Relaxed structures: Fm-3m BaTe(100) on Fm-3m HoN(100)

1 cell of BaTe(100) on 2 of HoN(100), with [01-1] along [001]; the film is strained by −2.4% and −2.4% in the plane and +0.7% along its normal. The learned potential PET-MAD placed the film on the substrate, for up to three pairs of terminations. DFT then relaxed up to 6 Å on each side of the interface, with the rest of the substrate held and the rest of the film rigid, and the same atoms of each slab alone.

The interface (6 Ba, 20 Ho, 20 N and 6 Te atoms), relaxed in r2SCAN+rVV10:
52
Lattice="3.4255 3.4255 0 -3.4255 3.4255 0 0 0 56" pbc="T T F"
Ho -1.713 5.136 6.608
Ho 1.712 5.136 6.608
N -0.004 3.423 6.65
N 3.421 3.423 6.65
N 1.709 1.713 8.985
Ho -3.423 3.425 9.003
Ho 0.002 3.425 9.003
N 1.709 5.138 8.985
N 0 0 11.472
Ho -1.713 1.713 11.472
Ho 1.713 1.713 11.472
N 0 3.425 11.472
Ho 0 0 13.894
N -1.713 1.713 13.894
N 1.713 1.713 13.894
Ho 0 3.425 13.894
N 0 0 16.317
Ho -1.713 1.713 16.317
Ho 1.713 1.713 16.317
N 0 3.425 16.317
Ho 0 0 18.739
N -1.713 1.713 18.739
N 1.713 1.713 18.739
Ho 0 3.425 18.739
N 0 0 21.161
Ho -1.713 1.713 21.161
Ho 1.713 1.713 21.161
N 0 3.425 21.161
Ho 0 0 23.583
N -1.713 1.713 23.583
N 1.713 1.713 23.583
Ho 0 3.425 23.583
Ho -1.707 1.707 25.999
N 0.012 3.415 26.031
N 3.42 3.431 26.025
Ho -1.707 5.132 26.006
N -1.748 1.754 28.242
Ho -3.42 3.42 28.388
Ho 0.013 3.413 28.355
N -1.689 5.114 28.446
Ba -1.339 4.717 31.727
Te 2.139 4.657 31.679
Te -1.264 4.64 35.248
Ba 2.162 4.639 35.234
Ba -1.254 4.631 38.772
Te 2.172 4.631 38.772
Te -1.254 4.631 42.307
Ba 2.172 4.631 42.307
Ba -1.251 4.634 45.846
Te 2.176 4.636 45.824
Te -1.249 4.637 49.35
Ba 2.174 4.635 49.265

The strained slab of Fm-3m BaTe(100) alone (6 Ba and 6 Te atoms), relaxed in r2SCAN+rVV10:
12
Lattice="3.4255 3.4255 0 -3.4255 3.4255 0 0 0 30.72" pbc="T T F"
Ba -1.223 4.606 6.636
Te 2.205 4.608 6.55
Te -1.224 4.607 10.076
Ba 2.2 4.604 10.053
Ba -1.226 4.603 13.591
Te 2.2 4.603 13.591
Te -1.226 4.603 17.127
Ba 2.2 4.603 17.127
Te 2.204 4.608 20.643
Ba -1.223 4.606 20.666
Ba 2.203 4.606 24.085
Te -1.22 4.609 24.17
